Relaxed crystal structures

Ta3Ge2C2 (P-3m1), relaxed in r2SCAN:
{"group": "P-3m1", "cell": {"a": 3.172, "c": 11.37}, "sites": [["Ta", "1a", 0, 0, 0], ["Ta", "2d", "1/3", "2/3", 0.2185], ["Ge", "2c", 0, 0, 0.3934], ["C", "2d", "1/3", "2/3", 0.8855]]}

Ta3AuC2 (P63/mmc), relaxed in PBEsol:
{"group": "P6_3/mmc", "cell": {"a": 3.169, "c": 18.485}, "sites": [["Ta", "2a", 0, 0, 0], ["Ta", "4f", "1/3", "2/3", 0.1303], ["Au", "2b", 0, 0, 0.25], ["C", "4f", "1/3", "2/3", 0.5713]]}

Ta4AuC2 (P63/mmc), relaxed in PBEsol:
{"group": "P6_3/mmc", "cell": {"a": 3.108, "c": 23.617}, "sites": [["Ta", "4f", "1/3", "2/3", 0.0524], ["Ta", "4f", "1/3", "2/3", 0.6554], ["Au", "2c", "1/3", "2/3", 0.25], ["C", "4e", 0, 0, 0.104]]}

Ta6Au2C3 (P-3m1), relaxed in r2SCAN:
{"group": "P-3m1", "cell": {"a": 3.124, "c": 37.753}, "sites": [["Ta", "2d", "1/3", "2/3", 0.0328], ["Ta", "2d", "1/3", "2/3", 0.9024], ["Ta", "2d", "1/3", "2/3", 0.7834], ["Ta", "2d", "1/3", "2/3", 0.2814], ["Ta", "2d", "1/3", "2/3", 0.6531], ["Ta", "2d", "1/3", "2/3", 0.4118], ["Au", "2d", "1/3", "2/3", 0.1571], ["Au", "2d", "1/3", "2/3", 0.5305], ["C", "2c", 0, 0, 0.0653], ["C", "2c", 0, 0, 0.2488], ["C", "2c", 0, 0, 0.3796]]}

Ta6Au2C3 (R-3m), relaxed in r2SCAN:
{"group": "R-3m", "cell": {"a": 3.128, "c": 112.932}, "sites": [["Ta", "6c", 0, 0, 0.3443], ["Ta", "6c", 0, 0, 0.3008], ["Ta", "6c", 0, 0, 0.2611], ["Ta", "6c", 0, 0, 0.4272], ["Ta", "6c", 0, 0, 0.2175], ["Ta", "6c", 0, 0, 0.4708], ["Au", "6c", 0, 0, 0.3857], ["Au", "6c", 0, 0, 0.1767], ["C", "6c", 0, 0, 0.0218], ["C", "6c", 0, 0, 0.083], ["C", "6c", 0, 0, 0.1267]]}

Ta4C2As (P63/mmc), relaxed in PBEsol:
{"group": "P6_3/mmc", "cell": {"a": 3.192, "c": 21.81}, "sites": [["Ta", "4f", "1/3", "2/3", 0.0557], ["Ta", "4f", "1/3", "2/3", 0.6642], ["As", "2c", "1/3", "2/3", 0.25], ["C", "4e", 0, 0, 0.109]]}

Ta6Au2C3 (R-3m), relaxed in r2SCAN:
{"group": "R-3m", "cell": {"a": 3.123, "c": 56.775}, "sites": [["Ta", "6c", 0, 0, 0.3552], ["Ta", "6c", 0, 0, 0.2682], ["Ta", "6c", 0, 0, 0.4418], ["Au", "6c", 0, 0, 0.1867], ["C", "3a", 0, 0, 0], ["C", "6c", 0, 0, 0.087]]}

Ta6Au2C3 (R-3m), relaxed in r2SCAN:
{"group": "R-3m", "cell": {"a": 3.115, "c": 114.272}, "sites": [["Ta", "6c", 0, 0, 0.344], ["Ta", "6c", 0, 0, 0.3008], ["Ta", "6c", 0, 0, 0.3872], ["Ta", "6c", 0, 0, 0.2576], ["Ta", "6c", 0, 0, 0.4306], ["Ta", "6c", 0, 0, 0.2145], ["Au", "6c", 0, 0, 0.4711], ["Au", "6c", 0, 0, 0.1571], ["C", "6c", 0, 0, 0.0216], ["C", "6c", 0, 0, 0.0648], ["C", "6c", 0, 0, 0.1081]]}
